Relaxed structures: F-43m InSb(100) on R-3m AgInO2(01-12)

2 cells of InSb(100) on 2 of AgInO2(01-12), with [001] along [2-1-10]; the film is strained by +0.8% and +0.4% in the plane and −0.6% along its normal. The learned potential PET-MAD placed the film on the substrate, for up to three pairs of terminations. DFT then relaxed up to 6 Å on each side of the interface, with the rest of the substrate held and the rest of the film rigid, and the same atoms of each slab alone.

The interface (18 Ag, 32 In, 36 O and 14 Sb atoms), relaxed in r2SCAN+rVV10:
100
Lattice="6.5509 0 0 0 6.5816 0 0 0 60.48" pbc="T T F"
O 3.275 2.051 7.814
O 6.55 2.051 7.814
Ag 0.001 0.081 8.506
Ag 3.276 0.081 8.506
In 1.637 3.17 8.453
In 4.913 3.17 8.453
O 0 4.594 8.916
O 3.275 4.594 8.916
O 1.638 2.88 10.585
O 4.913 2.88 10.585
In 0 4.196 11.087
In 3.276 4.196 11.087
Ag 1.64 0.893 11.172
Ag 4.916 0.893 11.172
O 1.638 5.473 11.703
O 4.913 5.473 11.703
O 0 3.678 13.216
O 3.276 3.678 13.216
Ag 0 1.691 13.812
Ag 3.276 1.691 13.812
In 1.638 4.982 13.812
In 4.913 4.982 13.812
O 0 6.286 14.408
O 3.276 6.286 14.408
O 1.638 4.493 15.933
O 4.913 4.493 15.933
Ag 1.638 2.506 16.529
Ag 4.913 2.506 16.529
In 0 5.797 16.529
In 3.276 5.797 16.529
O 1.638 0.519 17.125
O 4.913 0.519 17.125
O 0 5.309 18.65
O 3.276 5.309 18.65
In 1.638 0.031 19.246
In 4.913 0.031 19.246
Ag 0 3.321 19.246
Ag 3.276 3.321 19.246
O 0 1.334 19.842
O 3.276 1.334 19.842
O 1.638 6.123 21.367
O 4.913 6.123 21.367
In 0 0.846 21.963
In 3.276 0.846 21.963
Ag 1.638 4.136 21.963
Ag 4.913 4.136 21.963
O 1.638 2.15 22.559
O 4.913 2.15 22.559
O 0 0.357 24.084
O 3.276 0.357 24.084
In 1.638 1.661 24.68
In 4.913 1.661 24.68
Ag 0 4.952 24.68
Ag 3.276 4.952 24.68
O 0 2.964 25.276
O 3.276 2.964 25.276
O 1.646 1.178 26.794
O 4.904 1.155 26.795
Ag 1.627 5.76 27.323
In 3.289 2.483 27.393
In 6.537 2.454 27.39
Ag 4.927 5.742 27.407
O 1.633 3.773 27.91
O 4.917 3.754 28.028
O 0.015 1.944 29.507
O 3.253 2.03 29.549
Ag 3.212 6.54 29.838
In 1.603 3.341 30.003
Ag 0.06 6.483 30.01
In 4.95 3.274 30.185
O 3.237 4.574 30.625
O 0.041 4.512 30.677
In 3.228 5.006 32.732
Sb 1.323 0.373 33.028
Sb 5.071 3.022 33.234
In 6.518 5.057 34.733
In 3.115 1.657 34.853
Sb 4.828 0.035 36.424
Sb 1.54 3.393 36.432
In 6.464 1.709 38.042
In 3.188 5 38.042
Sb 1.551 0.064 39.664
Sb 4.826 3.354 39.664
In 3.188 1.709 41.286
In 6.464 5 41.286
Sb 4.826 0.064 42.909
Sb 1.551 3.354 42.909
In 6.464 1.709 44.531
In 3.188 5 44.531
Sb 1.551 0.064 46.153
Sb 4.826 3.354 46.153
In 3.188 1.709 47.775
In 6.464 5 47.775
Sb 4.837 0.055 49.381
Sb 1.541 3.364 49.381
In 6.462 1.712 51.029
In 3.189 5.001 51.027
Sb 1.821 0.336 52.71
Sb 4.571 3.105 52.717
In 6.475 5.01 52.675

The strained slab of F-43m InSb(100) alone (14 In and 14 Sb atoms), relaxed in r2SCAN+rVV10:
28
Lattice="6.5509 0 0 0 6.5816 0 0 0 33.6" pbc="T T F"
In 3.182 4.982 6.853
Sb 1.284 0.304 6.959
Sb 5.079 3.078 6.957
In 3.181 1.692 8.681
In 6.456 4.982 8.682
Sb 4.815 0.044 10.326
Sb 1.549 3.344 10.326
In 6.457 1.696 11.933
In 3.181 4.987 11.933
Sb 1.544 0.051 13.555
Sb 4.819 3.341 13.555
In 3.181 1.696 15.178
In 6.457 4.987 15.178
Sb 4.819 0.051 16.8
Sb 1.544 3.341 16.8
In 6.457 1.696 18.422
In 3.181 4.987 18.422
Sb 1.544 0.051 20.044
Sb 4.819 3.341 20.044
In 3.181 1.696 21.666
In 6.457 4.987 21.666
Sb 4.83 0.042 23.272
Sb 1.533 3.351 23.272
In 6.454 1.7 24.92
In 3.182 4.988 24.918
Sb 1.814 0.323 26.601
Sb 4.564 3.092 26.608
In 6.468 4.996 26.566

The interface (18 Ag, 32 In, 36 O and 14 Sb atoms), relaxed in r2SCAN+rVV10:
100
Lattice="6.5509 0 0 0 6.5816 0 0 0 60.48" pbc="T T F"
O 3.275 2.051 7.123
O 6.55 2.051 7.123
Ag 0.001 0.081 7.815
Ag 3.276 0.081 7.815
In 1.637 3.17 7.762
In 4.913 3.17 7.762
O 0 4.594 8.224
O 3.275 4.594 8.224
O 1.638 2.88 9.893
O 4.913 2.88 9.893
In 0 4.196 10.396
In 3.276 4.196 10.396
Ag 1.64 0.893 10.48
Ag 4.916 0.893 10.48
O 1.638 5.473 11.011
O 4.913 5.473 11.011
O 0 3.678 12.524
O 3.276 3.678 12.524
Ag 0 1.691 13.121
Ag 3.276 1.691 13.121
In 1.638 4.982 13.121
In 4.913 4.982 13.121
O 0 6.286 13.717
O 3.276 6.286 13.717
O 1.638 4.493 15.242
O 4.913 4.493 15.242
Ag 1.638 2.506 15.838
Ag 4.913 2.506 15.838
In 0 5.797 15.838
In 3.276 5.797 15.838
O 1.638 0.519 16.434
O 4.913 0.519 16.434
O 0 5.309 17.959
O 3.276 5.309 17.959
In 1.638 0.031 18.555
In 4.913 0.031 18.555
Ag 0 3.321 18.555
Ag 3.276 3.321 18.555
O 0 1.334 19.151
O 3.276 1.334 19.151
O 1.638 6.123 20.676
O 4.913 6.123 20.676
In 0 0.846 21.272
In 3.276 0.846 21.272
Ag 1.638 4.136 21.272
Ag 4.913 4.136 21.272
O 1.638 2.15 21.868
O 4.913 2.15 21.868
O 0 0.357 23.393
O 3.276 0.357 23.393
In 1.638 1.661 23.989
In 4.913 1.661 23.989
Ag 0 4.952 23.989
Ag 3.276 4.952 23.989
O 0 2.964 24.585
O 3.276 2.964 24.585
O 4.908 1.144 26.104
O 1.636 1.161 26.1
Ag 1.567 5.72 26.577
Ag 5.003 5.697 26.614
In 6.537 2.433 26.706
In 3.279 2.483 26.689
O 1.608 3.764 27.297
O 4.929 3.749 27.385
Ag 3.297 6.324 28.717
O 0.005 1.883 28.845
O 3.243 1.962 28.801
Ag 0.077 6.383 29.27
In 1.616 3.212 29.375
In 4.885 3.165 29.507
O 3.185 4.417 30.235
O 6.541 4.396 30.16
Sb 2.621 6.087 31.466
In 4.491 1.952 32.307
In 0.351 4.545 32.307
Sb 1.521 2.139 33.328
Sb 4.598 5.522 33.592
In 6.364 0.689 35.145
In 2.946 3.775 35.197
Sb 4.69 2.259 36.79
Sb 1.414 5.55 36.79
In 3.052 0.613 38.412
In 6.327 3.904 38.412
Sb 1.414 2.259 40.034
Sb 4.69 5.55 40.034
In 6.327 0.613 41.656
In 3.052 3.904 41.656
Sb 4.69 2.259 43.279
Sb 1.414 5.55 43.279
In 3.052 0.613 44.901
In 6.327 3.904 44.901
Sb 1.414 2.259 46.523
Sb 4.69 5.55 46.523
In 6.338 0.634 48.135
In 3.037 3.889 48.136
Sb 4.695 2.265 49.79
Sb 1.421 5.561 49.779
In 3.464 0.215 51.298
In 5.934 4.321 51.294
Sb 4.658 5.518 53.404

The strained slab of F-43m InSb(100) alone (14 In and 14 Sb atoms), relaxed in r2SCAN+rVV10:
28
Lattice="6.5509 0 0 0 6.5816 0 0 0 38.4" pbc="T T F"
Sb 1.874 5.149 7.637
In 2.47 0.427 9.521
In 0.018 4.544 9.521
Sb 1.22 2.426 11.06
Sb 4.577 5.796 11.065
In 6.254 0.741 12.743
In 2.998 4.011 12.661
Sb 4.62 2.379 14.326
Sb 1.345 5.67 14.326
In 2.982 0.734 15.948
In 6.258 4.025 15.948
Sb 1.345 2.379 17.571
Sb 4.62 5.67 17.571
In 6.258 0.734 19.193
In 2.982 4.025 19.193
Sb 4.62 2.379 20.815
Sb 1.345 5.67 20.815
In 2.982 0.734 22.437
In 6.258 4.025 22.437
Sb 1.345 2.379 24.059
Sb 4.62 5.67 24.059
In 6.268 0.755 25.671
In 2.967 4.009 25.672
Sb 4.625 2.386 27.326
Sb 1.351 5.681 27.315
In 3.394 0.335 28.834
In 5.864 4.442 28.83
Sb 4.588 5.639 30.94
